Relaxed structures from a DFT study of interstitial H in a stack of amorphous Ta2O5 between TiN(001) electrodes

They can include metastable forms and reference structures, such as a clean host or a free molecule. Learned potentials proposed many of the starting structures, and made any amorphous part.

A periodic cell (HN65O100Ta40Ti65), relaxed in r2SCAN:
271
Lattice="10.79 0 0 0 10.79 0 -0.1678 -0.109 26.7477" pbc="T T T"
Ti 10.099 0.859 0.044
N 1.406 1.347 0.018
N 3.064 3.814 0.025
Ti 5.123 4.257 0.039
N 0.579 5.481 0.041
Ti 2.709 5.84 0.023
Ti 8.467 9.278 0.043
N 10.504 9.641 0.003
Ti 5.966 0.064 0.085
N 8.041 0.492 0.073
Ti 7.637 2.576 0.075
N 7.202 4.663 0.063
N 4.716 6.302 0.077
Ti 6.703 6.654 0.08
Ti 0.145 7.554 0.061
Ti 4.263 8.414 0.089
Ti 1.789 10.124 0.087
N 3.874 10.472 0.125
Ti 9.691 3.02 2.032
Ti 8.878 7.117 2.028
N 10.111 0.923 2.118
N 3.47 1.753 2.113
Ti 5.555 2.147 2.101
N 7.618 2.573 2.139
N 0.986 3.415 2.087
N 5.135 4.233 2.118
Ti 7.214 4.642 2.145
N 9.286 5.07 2.11
Ti 0.57 5.486 2.112
N 2.64 5.891 2.114
N 6.786 6.731 2.094
N 0.157 7.561 2.124
Ti 2.23 7.971 2.096
Ti 6.35 8.822 2.05
N 8.45 9.212 2.088
Ti 10.519 9.635 2.122
N 1.802 10.056 2.138
N 5.962 0.09 2.162
Ti 8.041 0.507 2.168
Ti 1.403 1.342 2.153
Ti 3.052 3.82 2.152
Ti 4.704 6.3 2.152
N 4.292 8.391 2.161
Ti 3.873 10.483 2.172
N 1.394 1.336 4.238
N 5.548 2.159 4.245
Ti 7.629 2.58 4.222
N 9.697 3 4.204
Ti 0.968 3.406 4.228
N 3.051 3.824 4.226
Ti 5.127 4.238 4.241
N 7.211 4.658 4.216
Ti 2.639 5.901 4.245
N 4.714 6.319 4.237
Ti 6.789 6.744 4.207
N 8.869 7.144 4.199
Ti 0.136 7.571 4.198
N 2.222 7.975 4.233
N 6.381 8.804 4.232
Ti 8.45 9.209 4.213
Ti 1.797 10.047 4.223
Ti 5.968 0.083 4.274
N 8.038 0.501 4.255
Ti 10.111 0.916 4.251
Ti 3.476 1.754 4.269
Ti 9.29 5.074 4.27
N 0.564 5.491 4.256
Ti 4.317 8.391 4.268
N 10.52 9.631 4.274
N 3.885 10.465 4.284
Ti 8.041 0.493 6.345
Ti 1.391 1.328 6.321
Ti 3.03 3.824 6.304
N 5.125 4.249 6.317
Ti 7.218 4.668 6.286
N 9.276 5.077 6.342
Ti 4.715 6.348 6.333
N 1.807 10.047 6.34
N 5.974 0.079 6.389
N 10.112 0.917 6.384
N 3.467 1.757 6.359
Ti 5.574 2.151 6.402
N 7.633 2.582 6.353
Ti 9.685 3.003 6.356
N 0.965 3.412 6.364
Ti 0.55 5.505 6.408
N 2.64 5.904 6.36
N 6.789 6.742 6.357
Ti 8.855 7.148 6.351
N 0.148 7.559 6.351
Ti 2.222 7.974 6.357
N 4.304 8.39 6.402
Ti 6.392 8.818 6.38
N 8.452 9.213 6.387
Ti 3.891 10.457 6.402
Ti 10.528 9.605 6.452
Ti 5.131 4.337 8.333
N 7.203 4.656 8.318
N 1.397 1.348 8.424
Ti 3.366 1.873 8.405
Ti 7.703 2.647 8.428
N 3.027 3.839 8.381
Ti 9.217 5.07 8.393
Ti 2.673 5.878 8.415
N 8.853 7.133 8.44
N 2.232 7.96 8.426
Ti 1.785 10.034 8.432
Ti 6.123 0.054 8.468
N 8.06 0.524 8.485
Ti 10.09 0.979 8.475
N 5.568 2.197 8.476
N 9.701 3.002 8.471
Ti 0.949 3.345 8.457
N 4.699 6.315 8.466
Ti 6.771 6.726 8.503
Ti 0.169 7.538 8.488
Ti 4.322 8.295 8.506
N 6.388 8.788 8.505
Ti 8.409 9.154 8.549
N 10.499 9.634 8.501
N 3.9 10.487 8.516
N 0.563 5.453 8.572
O 3.615 1.726 10.448
O 4.85 4.088 10.365
O 6.692 6.185 10.447
O 5.831 0.299 10.517
Ta 5.697 2.267 10.523
O 9.337 5.103 10.531
O 1.811 10.023 10.52
Ta 3.675 10.564 10.506
O 0.247 7.506 10.604
Ta 10.668 9.482 10.559
O 10.392 0.796 10.672
O 7.369 3.217 10.682
O 0.859 3.428 10.672
Ta 0.505 5.567 10.669
O 2.518 5.662 10.735
O 4.268 8.686 10.685
O 8.666 9.215 10.701
Ta 7.706 5.19 11.56
Ta 4.056 5.078 11.739
Ta 0.421 2.021 11.906
O 8.217 6.966 12.348
O 5.44 2.031 12.444
O 4.544 6.725 12.376
O 4.265 10.558 12.531
O 6.021 4.622 12.631
O 0.169 5.297 12.61
Ta 8.309 8.789 12.647
O 10.324 9.326 12.587
O 1.458 0.657 12.679
Ta 4.279 8.569 12.725
O 6.343 9.175 12.745
O 9.726 2.496 12.957
O 2.408 8.77 12.971
O 8.001 0.155 13.142
O 3.372 4.066 13.09
Ta 6.042 0.443 13.219
O 8.363 4.558 13.545
O 1.214 3.135 13.624
Ta 1.082 9.892 13.865
Ta 10.383 4.253 14.064
O 7.081 2.222 14.278
Ta 6.607 4.125 14.416
O 8.669 8.525 14.532
O 10.359 0.229 14.592
O 4.47 8.205 14.59
Ta 8.804 1.209 14.695
Ta 2.693 3.824 14.912
O 6.123 6.038 14.865
O 5.503 0.037 14.954
O 0.515 8.391 14.958
O 9.936 5.939 15.059
O 4.897 3.633 15.272
O 3.341 5.638 15.338
O 2.099 10.515 15.343
O 9.484 2.921 15.508
O 0.935 4.287 15.668
Ta 4.747 6.825 15.838
Ta 9.823 7.604 15.756
O 2.875 2.194 15.85
O 7.861 0.282 15.991
O 7.152 4.181 16.417
Ta 6.04 10.63 16.816
Ta 2.126 0.792 16.93
O 0.481 1.603 16.934
O 8.105 7.395 16.88
O 5.265 8.667 16.992
O 5.804 1.709 17.177
Ta 10.341 3.368 17.314
Ta 5.51 3.536 17.336
H 2.381 6.824 17.329
O 3.212 7.309 17.253
O 5.638 5.86 17.431
O 4.093 -0.052 17.544
O 9.261 4.973 17.541
O -0.006 7.735 17.534
Ta 7.597 5.873 17.722
O 3.671 3.851 17.758
O 1.877 9.759 17.895
O 0.998 4.058 18.257
Ta 3.678 8.949 18.263
O 7.174 10.361 18.326
O 10.038 10.21 18.415
O 2.298 1.569 18.848
O 9.501 2.645 18.787
Ta 0.428 8.782 19.046
O 6.082 3.69 19.106
Ta 2.551 3.736 19.296
O 7.77 6.386 19.532
Ta 8.556 10.314 19.64
O 2.408 8.15 19.675
O 4.919 8.957 19.678
O 2.715 5.422 19.949
O 9.402 8.557 19.989
O 0.346 7.085 20.287
O 6.054 1.063 20.385
O 1.012 10.358 20.354
O 3.835 2.82 20.49
O 9.728 4.815 20.531
Ta 2.095 0.966 20.711
O 9.184 0.952 20.686
Ta 9.281 6.618 20.717
Ta 9.402 2.897 20.782
O 1.203 2.952 20.788
O 7.332 9.539 20.9
Ta 5.704 2.901 20.998
Ta 5.53 10.126 21.041
O 3.64 0.052 21.098
O 7.661 3.166 21.126
Ta 2.159 6.836 21.264
O 5.588 4.524 22.083
O 3.816 6.486 22.091
O 1.117 5.419 22.218
O 8.88 6.818 22.489
O 1.496 1.337 22.609
O 9.978 2.972 22.631
O 5.492 1.953 22.684
O 1.853 8.064 22.674
O 5.453 9.289 22.698
O 10.346 9.831 22.738
Ta 1.349 3.632 22.795
O 3.106 3.896 23.033
Ta 4.623 5.372 23.466
Ta 0.464 0.122 23.725
O 5.842 6.698 24.185
Ta 9.03 6.95 24.5
O 7.878 8.538 24.469
Ta 5.905 8.785 24.521
Ta 5.382 1.918 24.569
Ta 9.327 3.023 24.635
O 0.674 3.416 24.6
O 9.023 4.998 24.578
O 2.862 6.042 24.624
Ta 2.119 7.816 24.593
O 9.923 1.051 24.708
O 7.49 2.481 24.682
O 5.1 3.955 24.745
O 0.063 7.394 24.665
O 5.864 -0.02 24.775
O 3.57 1.595 24.784
O 3.966 8.467 24.754
O 1.613 9.817 24.759
N 8.684 7.043 26.613
N 6.175 8.663 26.65
Ti 3.254 1.617 26.694
N 5.396 2.037 26.735
N 9.539 2.895 26.673
Ti 0.899 3.344 26.721
Ti 9.099 4.971 26.723
N 2.049 7.858 26.71

A periodic cell (HN65O100Ta40Ti65), relaxed in r2SCAN:
271
Lattice="10.79 0 0 0 10.79 0 -0.1678 -0.109 26.7477" pbc="T T T"
Ti 10.088 0.847 0.033
N 1.398 1.332 0.012
N 3.054 3.799 0.019
Ti 5.113 4.233 0.026
N 0.568 5.466 0.046
Ti 2.697 5.821 0.007
Ti 8.455 9.261 0.028
Ti 5.957 0.047 0.075
N 8.028 0.475 0.062
Ti 7.628 2.557 0.071
N 7.193 4.645 0.06
N 4.702 6.281 0.076
Ti 6.683 6.639 0.06
Ti 0.141 7.542 0.062
Ti 4.247 8.395 0.097
Ti 1.773 10.11 0.08
N 3.863 10.457 0.12
Ti 9.683 3.006 2.026
Ti 8.862 7.097 2.018
N 10.098 0.907 2.109
Ti 1.391 1.326 2.147
N 3.458 1.737 2.103
Ti 5.54 2.128 2.108
N 7.607 2.556 2.127
N 0.975 3.398 2.083
Ti 3.038 3.8 2.146
N 5.122 4.213 2.112
Ti 7.2 4.627 2.135
N 9.272 5.052 2.105
Ti 0.557 5.468 2.108
N 2.628 5.874 2.108
Ti 4.694 6.279 2.147
N 6.772 6.711 2.086
N 0.142 7.544 2.121
Ti 2.213 7.952 2.1
Ti 6.337 8.8 2.054
N 8.435 9.193 2.076
Ti 10.504 9.62 2.111
N 1.788 10.039 2.131
N 5.95 0.072 2.151
Ti 8.029 0.488 2.156
N 4.278 8.372 2.155
Ti 3.861 10.468 2.164
N 8.023 0.481 4.243
Ti 10.096 0.896 4.238
N 1.378 1.318 4.227
N 5.533 2.14 4.237
Ti 7.618 2.558 4.211
N 9.682 2.979 4.194
Ti 0.95 3.387 4.228
N 3.037 3.804 4.221
Ti 5.117 4.222 4.238
N 7.196 4.637 4.211
N 0.548 5.472 4.245
Ti 2.626 5.881 4.25
N 4.701 6.3 4.234
Ti 6.774 6.726 4.2
N 8.852 7.126 4.193
Ti 0.12 7.552 4.191
N 2.206 7.956 4.231
Ti 4.3 8.369 4.249
N 6.366 8.783 4.228
Ti 8.435 9.193 4.198
Ti 1.78 10.027 4.22
Ti 5.955 0.06 4.266
Ti 3.46 1.736 4.26
Ti 9.27 5.054 4.268
N 10.503 9.612 4.263
N 3.869 10.446 4.276
Ti 8.022 0.472 6.332
Ti 1.374 1.311 6.307
N 7.616 2.557 6.35
Ti 9.67 2.984 6.335
Ti 3.015 3.804 6.3
N 5.109 4.229 6.315
Ti 7.203 4.642 6.287
N 9.258 5.057 6.338
Ti 4.702 6.328 6.332
Ti 8.833 7.128 6.346
N 0.129 7.538 6.34
Ti 2.207 7.953 6.349
N 1.79 10.027 6.33
N 5.954 0.057 6.377
N 10.095 0.896 6.371
N 3.451 1.736 6.354
Ti 5.549 2.128 6.366
N 0.949 3.393 6.355
Ti 0.529 5.487 6.383
N 2.624 5.884 6.357
N 6.773 6.719 6.356
N 4.289 8.37 6.4
Ti 6.376 8.793 6.371
N 8.433 9.193 6.379
Ti 10.51 9.581 6.449
Ti 3.875 10.435 6.391
Ti 5.127 4.314 8.333
N 7.182 4.63 8.333
Ti 6.089 0.027 8.45
N 1.375 1.328 8.408
Ti 3.33 1.853 8.4
Ti 0.924 3.332 8.444
N 3.011 3.818 8.377
Ti 9.175 5.037 8.386
Ti 2.666 5.859 8.401
N 8.836 7.119 8.427
N 2.216 7.939 8.416
Ti 1.766 10.01 8.412
N 8.038 0.492 8.46
Ti 10.081 0.955 8.473
N 5.538 2.167 8.456
Ti 7.705 2.594 8.453
N 9.681 2.978 8.451
N 4.687 6.294 8.479
Ti 6.754 6.712 8.528
Ti 0.146 7.523 8.467
Ti 4.303 8.277 8.524
N 6.372 8.77 8.495
N 10.484 9.615 8.493
N 3.87 10.46 8.515
N 0.541 5.439 8.569
Ti 8.396 9.145 8.554
O 3.553 1.697 10.417
O 4.9 4.078 10.365
O 5.785 0.269 10.473
Ta 5.676 2.229 10.527
O 7.433 2.818 10.475
O 9.274 5.102 10.481
O 6.741 6.248 10.47
Ta 10.646 9.495 10.55
O 1.795 9.986 10.496
Ta 3.653 10.544 10.52
O 0.835 3.43 10.645
O 0.229 7.493 10.582
O 10.392 0.794 10.666
Ta 0.493 5.556 10.684
O 2.508 5.647 10.725
O 4.269 8.684 10.686
O 8.655 9.236 10.707
Ta 4.094 5.111 11.719
Ta 7.821 5.449 11.699
Ta 0.412 2.047 11.918
O 5.395 2.061 12.426
O 4.561 6.754 12.382
O 8.289 7.098 12.411
O 0.04 5.29 12.502
O 4.278 10.585 12.521
O 1.49 0.667 12.613
O 6.128 4.665 12.562
O 10.345 9.386 12.576
Ta 8.363 8.981 12.723
Ta 4.308 8.598 12.773
O 6.357 9.248 12.793
O 9.729 2.554 12.953
O 2.437 8.812 12.982
O 8.022 0.215 13.121
O 3.426 4.122 13.079
Ta 6.045 0.507 13.261
O 1.244 3.07 13.613
O 8.406 4.665 13.632
Ta 1.137 9.981 13.883
Ta 10.572 4.295 14.143
O 7.094 2.261 14.223
H 1.465 5.227 14.162
Ta 6.646 4.23 14.416
O 10.387 0.314 14.541
O 4.491 8.243 14.618
O 8.712 8.594 14.553
Ta 8.832 1.316 14.686
Ta 2.698 3.971 14.921
O 6.109 6.053 14.877
O 5.509 0.118 14.973
O 0.535 8.493 14.964
O 10.131 5.983 15.113
O 4.923 3.663 15.282
O 2.162 10.582 15.327
O 3.406 5.688 15.431
O 9.516 2.975 15.506
Ta 9.901 7.645 15.79
O 2.872 2.267 15.89
O 0.939 4.05 15.88
O 7.896 0.352 15.967
Ta 4.762 6.922 15.956
O 7.183 4.183 16.418
O 8.154 7.353 16.828
Ta 6.107 10.648 16.84
Ta 2.21 0.853 16.939
O 0.501 1.563 16.998
O 5.48 8.765 16.972
O 5.803 1.746 17.212
Ta 10.414 3.335 17.335
Ta 5.514 3.557 17.294
O 3.374 7.391 17.316
O 5.706 5.88 17.448
O 4.122 -0.057 17.479
O 9.294 4.927 17.558
O -0.024 7.8 17.553
Ta 7.657 5.858 17.719
O 3.689 3.905 17.788
O 1.902 9.772 17.908
Ta 3.69 8.933 18.246
O 0.979 4.065 18.403
O 7.261 10.475 18.36
O 10.097 10.261 18.469
O 9.533 2.616 18.842
O 2.363 1.602 18.872
O 6.091 3.711 19.108
Ta 0.483 8.828 19.061
Ta 2.589 3.764 19.313
O 7.834 6.42 19.525
O 4.994 8.942 19.663
Ta 8.619 10.361 19.69
O 2.459 8.209 19.759
O 2.791 5.434 20.029
O 9.452 8.592 20.028
O 0.391 7.092 20.278
O 6.037 1.069 20.364
O 1.067 10.395 20.378
O 3.846 2.82 20.535
O 9.754 4.839 20.567
Ta 2.157 0.996 20.742
Ta 9.32 6.646 20.72
O 9.238 0.961 20.785
Ta 9.435 2.912 20.777
O 1.236 2.963 20.844
Ta 5.743 2.897 20.921
O 7.378 9.6 20.949
Ta 5.551 10.101 21.019
O 3.687 0.054 21.149
O 7.689 3.169 21.132
Ta 2.195 6.866 21.242
O 5.61 4.529 22.074
O 1.125 5.445 22.245
O 3.83 6.532 22.161
O 8.882 6.84 22.495
O 1.519 1.321 22.636
O 5.529 1.966 22.672
O 10.009 3 22.655
O 1.848 8.08 22.685
O 5.465 9.218 22.678
O 10.353 9.805 22.74
Ta 1.354 3.669 22.803
O 3.126 3.925 23.047
Ta 4.647 5.339 23.432
Ta 0.468 0.108 23.717
O 5.874 6.676 24.228
Ta 5.389 1.905 24.521
Ta 9.021 6.943 24.488
O 7.878 8.545 24.484
Ta 5.899 8.751 24.483
Ta 9.333 3.014 24.615
O 0.676 3.418 24.621
O 9.01 4.991 24.576
Ta 2.112 7.8 24.566
O 9.923 1.044 24.697
O 7.495 2.465 24.686
O 2.814 6.029 24.668
O 0.052 7.379 24.669
O 5.85 -0.043 24.767
O 3.577 1.586 24.775
O 5.109 3.934 24.753
O 3.962 8.442 24.762
O 1.606 9.802 24.773
N 8.675 7.026 26.604
N 6.154 8.648 26.635
Ti 3.252 1.601 26.673
N 5.392 2.017 26.73
N 9.528 2.883 26.661
Ti 0.888 3.33 26.705
Ti 9.085 4.957 26.721
N 2.036 7.846 26.707
N 10.323 9.516 26.744

A periodic cell (N65O100Ta40Ti65), relaxed in r2SCAN:
270
Lattice="10.79 0 0 0 10.79 0 -0.1678 -0.109 26.7477" pbc="T T T"
Ti 10.094 0.851 0.039
N 1.402 1.337 0.015
N 3.059 3.804 0.025
Ti 5.118 4.243 0.033
N 0.572 5.471 0.044
Ti 2.702 5.827 0.017
Ti 8.459 9.267 0.036
N 10.496 9.63 0.002
Ti 5.961 0.05 0.08
N 8.034 0.48 0.067
Ti 7.634 2.563 0.073
N 7.197 4.651 0.065
N 4.708 6.288 0.078
Ti 6.692 6.645 0.07
Ti 0.141 7.545 0.063
Ti 4.255 8.4 0.095
Ti 1.781 10.115 0.084
N 3.868 10.461 0.123
Ti 9.687 3.011 2.03
Ti 8.869 7.104 2.025
N 10.104 0.912 2.115
N 3.463 1.742 2.109
Ti 5.547 2.134 2.108
N 7.612 2.562 2.134
N 0.98 3.404 2.088
N 5.128 4.22 2.117
Ti 7.207 4.631 2.143
N 9.278 5.058 2.111
Ti 0.563 5.474 2.111
N 2.633 5.879 2.113
N 6.778 6.717 2.091
N 0.149 7.549 2.124
Ti 2.221 7.959 2.102
Ti 6.343 8.807 2.052
N 8.442 9.199 2.083
Ti 10.511 9.624 2.119
N 1.794 10.044 2.136
N 5.956 0.078 2.157
Ti 8.034 0.495 2.162
Ti 1.397 1.331 2.151
Ti 3.044 3.807 2.151
Ti 4.699 6.286 2.151
N 4.284 8.378 2.159
Ti 3.866 10.472 2.168
N 8.03 0.488 4.249
Ti 10.104 0.903 4.246
N 1.385 1.324 4.234
N 5.54 2.146 4.242
Ti 7.624 2.565 4.22
N 9.689 2.986 4.2
Ti 0.957 3.394 4.233
N 3.044 3.811 4.226
Ti 5.122 4.228 4.244
N 7.204 4.643 4.218
Ti 2.632 5.887 4.247
N 4.707 6.306 4.239
Ti 6.781 6.732 4.208
N 8.86 7.131 4.199
Ti 0.127 7.556 4.195
N 2.213 7.962 4.235
N 6.373 8.79 4.23
Ti 8.441 9.197 4.207
Ti 1.788 10.034 4.222
Ti 5.96 0.066 4.271
Ti 3.466 1.742 4.266
Ti 9.279 5.06 4.273
N 0.555 5.478 4.257
Ti 4.308 8.376 4.259
N 10.511 9.617 4.27
N 3.876 10.452 4.281
Ti 8.029 0.479 6.339
Ti 1.383 1.316 6.315
Ti 9.677 2.991 6.345
Ti 3.022 3.811 6.306
N 5.117 4.235 6.319
Ti 7.21 4.648 6.293
N 9.266 5.064 6.349
Ti 4.707 6.333 6.337
N 1.798 10.033 6.337
N 5.961 0.064 6.381
N 10.103 0.903 6.377
N 3.458 1.743 6.359
Ti 5.558 2.134 6.376
N 7.624 2.565 6.356
N 0.957 3.4 6.361
Ti 0.54 5.493 6.411
N 2.632 5.89 6.362
N 6.781 6.726 6.357
Ti 8.845 7.134 6.353
N 0.138 7.545 6.351
Ti 2.212 7.959 6.356
N 4.295 8.375 6.402
Ti 6.383 8.802 6.376
N 8.442 9.199 6.385
Ti 10.518 9.59 6.45
Ti 3.881 10.442 6.398
Ti 5.133 4.321 8.336
N 7.192 4.638 8.337
N 1.383 1.333 8.417
Ti 3.34 1.858 8.405
Ti 0.934 3.336 8.449
N 3.02 3.825 8.385
Ti 9.194 5.047 8.403
Ti 2.668 5.864 8.419
N 8.846 7.122 8.439
N 2.223 7.946 8.425
Ti 1.775 10.018 8.426
Ti 6.099 0.032 8.455
N 8.046 0.501 8.468
Ti 10.085 0.966 8.47
N 5.548 2.172 8.467
Ti 7.71 2.607 8.457
N 9.69 2.987 8.466
N 4.694 6.299 8.475
Ti 6.762 6.721 8.507
Ti 0.157 7.527 8.488
Ti 4.312 8.282 8.514
N 6.379 8.776 8.501
Ti 8.401 9.148 8.547
N 10.49 9.622 8.496
N 3.882 10.467 8.517
N 0.55 5.443 8.578
O 3.561 1.703 10.432
O 4.906 4.083 10.368
O 5.796 0.273 10.492
Ta 5.688 2.235 10.527
O 7.434 2.868 10.502
O 6.729 6.256 10.457
O 1.8 10.006 10.516
Ta 3.666 10.551 10.516
O 9.306 5.102 10.553
O 0.236 7.502 10.606
Ta 10.663 9.482 10.551
O 10.395 0.802 10.667
O 0.849 3.441 10.657
Ta 0.511 5.562 10.673
O 2.527 5.657 10.74
O 4.269 8.681 10.705
O 8.66 9.229 10.717
Ta 4.099 5.105 11.724
Ta 7.782 5.438 11.681
Ta 0.421 2.035 11.896
O 5.408 2.062 12.438
O 4.573 6.746 12.393
O 8.258 7.074 12.433
O 4.274 10.584 12.536
O 6.118 4.65 12.571
O 0.164 5.318 12.605
O 10.342 9.39 12.583
O 1.486 0.696 12.662
Ta 8.352 8.965 12.703
Ta 4.307 8.594 12.762
O 6.352 9.237 12.79
O 9.749 2.528 12.967
O 2.432 8.807 12.982
O 8.02 0.2 13.131
O 3.437 4.098 13.081
Ta 6.04 0.498 13.258
O 1.253 3.184 13.594
O 8.398 4.599 13.596
Ta 1.123 9.949 13.882
Ta 10.414 4.275 14.083
O 7.099 2.236 14.248
Ta 6.602 4.189 14.425
O 8.705 8.601 14.547
O 10.38 0.282 14.573
O 4.475 8.212 14.62
Ta 8.821 1.266 14.712
Ta 2.718 3.833 14.906
O 6.1 6.018 14.872
O 0.531 8.449 14.949
O 5.501 0.105 14.973
O 10.008 5.976 15.057
O 4.918 3.623 15.273
O 3.351 5.633 15.335
O 2.139 10.552 15.34
O 9.51 2.945 15.521
O 0.956 4.268 15.677
Ta 9.867 7.635 15.768
O 2.891 2.215 15.862
Ta 4.691 6.85 15.91
O 7.888 0.303 15.981
O 7.178 4.173 16.417
O 8.127 7.386 16.832
Ta 6.08 10.617 16.836
Ta 2.178 0.802 16.958
O 0.519 1.616 16.958
O 5.455 8.756 16.979
O 5.799 1.726 17.22
Ta 10.383 3.371 17.332
Ta 5.534 3.534 17.338
O 3.35 7.366 17.288
O 5.679 5.871 17.426
O 4.103 -0.07 17.484
O 9.292 4.974 17.529
O -0.035 7.782 17.537
Ta 7.629 5.88 17.701
O 3.697 3.866 17.773
O 1.888 9.764 17.895
Ta 3.688 8.904 18.232
O 1.019 4.069 18.293
O 10.085 10.245 18.447
O 7.239 10.46 18.36
O 9.518 2.654 18.799
O 2.342 1.581 18.862
Ta 0.465 8.798 19.047
O 6.103 3.708 19.121
Ta 2.585 3.753 19.303
O 7.81 6.412 19.512
O 2.439 8.19 19.731
O 4.976 8.919 19.657
Ta 8.605 10.347 19.667
O 2.763 5.424 20
O 9.435 8.575 20.003
O 0.374 7.085 20.277
O 6.036 1.06 20.387
O 1.051 10.378 20.365
O 3.848 2.819 20.511
O 9.746 4.834 20.533
Ta 2.139 0.976 20.731
O 9.236 0.975 20.723
Ta 9.302 6.64 20.709
Ta 9.427 2.918 20.785
O 1.225 2.964 20.808
O 7.376 9.586 20.938
Ta 5.731 2.887 20.966
Ta 5.546 10.085 21.012
O 3.674 0.043 21.125
O 7.683 3.167 21.136
Ta 2.184 6.859 21.248
O 5.604 4.528 22.081
O 3.825 6.515 22.131
O 1.122 5.434 22.23
O 8.885 6.829 22.486
O 1.512 1.333 22.62
O 9.997 2.998 22.64
O 5.515 1.972 22.687
O 1.847 8.07 22.682
O 5.46 9.231 22.676
O 10.353 9.825 22.733
Ta 1.356 3.657 22.795
O 3.12 3.913 23.038
Ta 4.64 5.352 23.445
Ta 0.471 0.117 23.719
O 5.861 6.683 24.21
Ta 9.024 6.945 24.49
O 7.877 8.54 24.474
Ta 5.9 8.765 24.495
Ta 5.386 1.91 24.552
Ta 9.334 3.019 24.63
O 0.677 3.417 24.609
O 9.015 4.994 24.578
Ta 2.114 7.803 24.578
O 9.927 1.048 24.7
O 7.495 2.471 24.688
O 2.834 6.033 24.651
O 0.055 7.385 24.668
O 5.853 -0.037 24.766
O 3.573 1.589 24.782
O 5.103 3.945 24.754
O 3.963 8.451 24.758
O 1.608 9.807 24.767
N 8.678 7.032 26.607
N 6.163 8.652 26.64
Ti 3.251 1.607 26.686
N 5.394 2.024 26.735
N 9.534 2.886 26.671
Ti 0.892 3.334 26.713
Ti 9.092 4.961 26.723
N 2.041 7.85 26.709
